Relaxed crystal structures

LiCuZnSiS4 (I-4), relaxed in r2SCAN:
{"group": "I-4", "cell": {"a": 5.294, "c": 10.516}, "sites": [["Cu", "2a", 0, 0, 0], ["Li", "2c", 0, 0.5, 0.25], ["Zn", "2d", 0, 0.5, 0.75], ["Si", "2b", 0, 0, 0.5], ["S", "8g", 0.2675, 0.2621, 0.1162]]}

LiCuZnSiS4 (Pc), relaxed in r2SCAN:
{"group": "Pn", "cell": {"a": 7.434, "b": 6.473, "c": 6.165, "beta": 89.67}, "sites": [["Si", "2a", 0, 0.8272, 0], ["Cu", "2a", 0.5004, 0.8459, 0.002], ["Li", "2a", 0.2468, 0.3271, 0.0043], ["Zn", "2a", 0.7525, 0.321, 0.0032], ["S", "2a", 0.0023, 0.8304, 0.3469], ["S", "2a", 0.4974, 0.8656, 0.3737], ["S", "2a", 0.2621, 0.3308, 0.3938], ["S", "2a", 0.7397, 0.3198, 0.3829]]}

NaCuZnSiS4 (I-4), relaxed in r2SCAN:
{"group": "I-4", "cell": {"a": 5.788, "c": 9.455}, "sites": [["Na", "2a", 0, 0, 0], ["Cu", "2c", 0, 0.5, 0.25], ["Zn", "2d", 0, 0.5, 0.75], ["Si", "2b", 0, 0, 0.5], ["S", "8g", 0.287, 0.2903, 0.1314]]}

CuMgZnAlS4 (I-4), relaxed in r2SCAN:
{"group": "I-4", "cell": {"a": 5.415, "c": 10.747}, "sites": [["Cu", "2a", 0, 0, 0], ["Mg", "2c", 0, 0.5, 0.25], ["Zn", "2d", 0, 0.5, 0.75], ["Al", "2b", 0, 0, 0.5], ["S", "8g", 0.2629, 0.2473, 0.1182]]}

NaCuZnSiS4 (I-4), relaxed in r2SCAN:
{"group": "I-4", "cell": {"a": 5.442, "c": 10.825}, "sites": [["Cu", "2a", 0, 0, 0], ["Na", "2c", 0, 0.5, 0.25], ["Zn", "2d", 0, 0.5, 0.75], ["Si", "2b", 0, 0, 0.5], ["S", "8g", 0.2881, 0.2461, 0.1082]]}

Li6Cu4MgZn4Si5S20 (I-4), relaxed in r2SCAN:
{"group": "I-4", "cell": {"a": 11.933, "c": 10.531}, "sites": [["Li", "2a", 0, 0, 0], ["Cu", "8g", 0.3988, 0.798, 0.0015], ["Si", "2b", 0, 0, 0.5], ["Si", "8g", 0.4, 0.8005, 0.4967], ["Li", "2d", 0, 0.5, 0.75], ["Li", "8g", 0.0993, 0.2014, 0.2526], ["Mg", "2c", 0, 0.5, 0.25], ["Zn", "8g", 0.1006, 0.2012, 0.7497], ["S", "8g", 0.1641, 0.0542, 0.1228], ["S", "8g", 0.558, 0.8504, 0.1158], ["S", "8g", 0.9586, 0.6555, 0.1106], ["S", "8g", 0.3602, 0.4502, 0.1157], ["S", "8g", 0.7618, 0.252, 0.1157]]}

Li6Cu4Zn4BeSi5S20 (I-4), relaxed in r2SCAN:
{"group": "I-4", "cell": {"a": 11.914, "c": 10.306}, "sites": [["Li", "2a", 0, 0, 0], ["Cu", "8g", 0.3977, 0.8013, -0.0086], ["Si", "2b", 0, 0, 0.5], ["Si", "8g", 0.399, 0.8073, 0.5052], ["Li", "2d", 0, 0.5, 0.75], ["Li", "8g", 0.1017, 0.1999, 0.2453], ["Be", "2c", 0, 0.5, 0.25], ["Zn", "8g", 0.1003, 0.2037, 0.7503], ["S", "8g", 0.1701, 0.0513, 0.1136], ["S", "8g", 0.5538, 0.8507, 0.1132], ["S", "8g", 0.9642, 0.6412, 0.129], ["S", "8g", 0.3612, 0.4514, 0.1204], ["S", "8g", 0.7566, 0.2523, 0.1155]]}
